Relaxed surfaces of Co4AsGe3 (Pm)

Miller indices refer to the conventional cell with roughly a = 5.4 Å, b = 3.2 Å, c = 6.1 Å, beta = 90.0°. A slab's termination, or an adsorbate's site, needn't be the most stable one. Unless it was free, the lattice is the bulk crystal's, which may come from another functional.

A (011) slab (8 As, 32 Co and 24 Ge atoms), relaxed in r2SCAN with the first 24 atoms held:
64
Lattice="5.3061 0 0 0.0202 13.6623 0 0 0 24.5215" pbc="T T F"
Co 5.295 0.297 10.702
Co 2.664 3.656 10.671
Co 5.305 7.128 10.702
Co 2.674 10.487 10.671
Co 2.681 0.791 10.972
Co 5.29 4.199 10.968
Co 2.691 7.622 10.972
Co 5.3 11.03 10.968
Ge 1.063 2.23 11.758
Ge 1.635 5.658 11.765
Ge 1.073 9.062 11.758
Ge 1.646 12.489 11.765
As 4.275 0.644 12.757
Ge 3.673 4.111 12.785
As 4.285 7.476 12.757
Ge 3.683 10.942 12.785
Co 2.664 2.087 13.545
Co 2.674 8.918 13.545
Co 5.305 5.559 13.576
Co 5.315 12.39 13.576
Co 5.29 2.63 13.841
Co 2.691 6.053 13.845
Co 5.3 9.461 13.841
Co 2.701 12.884 13.845
As 4.371 3.753 7.015
As 4.382 10.584 7.015
Ge 3.633 0.304 7.159
Ge 3.643 7.135 7.159
Co 5.261 1.761 7.968
Co 2.716 5.091 7.984
Co 5.271 8.592 7.968
Co 2.726 11.922 7.984
Co 2.743 2.359 8.137
Co 2.753 9.19 8.137
Co 5.265 5.716 8.201
Co 5.275 12.547 8.201
Ge 1.634 0.348 8.802
Ge 1.027 3.74 8.799
Ge 1.645 7.179 8.802
Ge 1.037 10.571 8.799
As 4.281 2.225 9.942
As 4.291 9.056 9.942
Ge 3.686 5.675 9.982
Ge 3.696 12.506 9.982
Ge 1.068 0.66 14.559
Ge 1.618 4.078 14.551
Ge 1.079 7.491 14.559
Ge 1.628 10.909 14.551
Ge 3.698 2.642 15.723
As 4.319 6.011 15.737
Ge 3.708 9.473 15.723
As 4.329 12.842 15.737
Co 2.627 0.613 16.317
Co 2.637 7.444 16.317
Co 0.079 4.057 16.369
Co 0.089 10.888 16.369
Co 0.027 1.231 16.518
Co 2.641 4.667 16.546
Co 0.037 8.062 16.518
Co 2.651 11.498 16.546
Ge 1.684 2.628 17.362
Ge 1.694 9.459 17.362
Ge 1.028 6.083 17.454
Ge 1.039 12.915 17.454
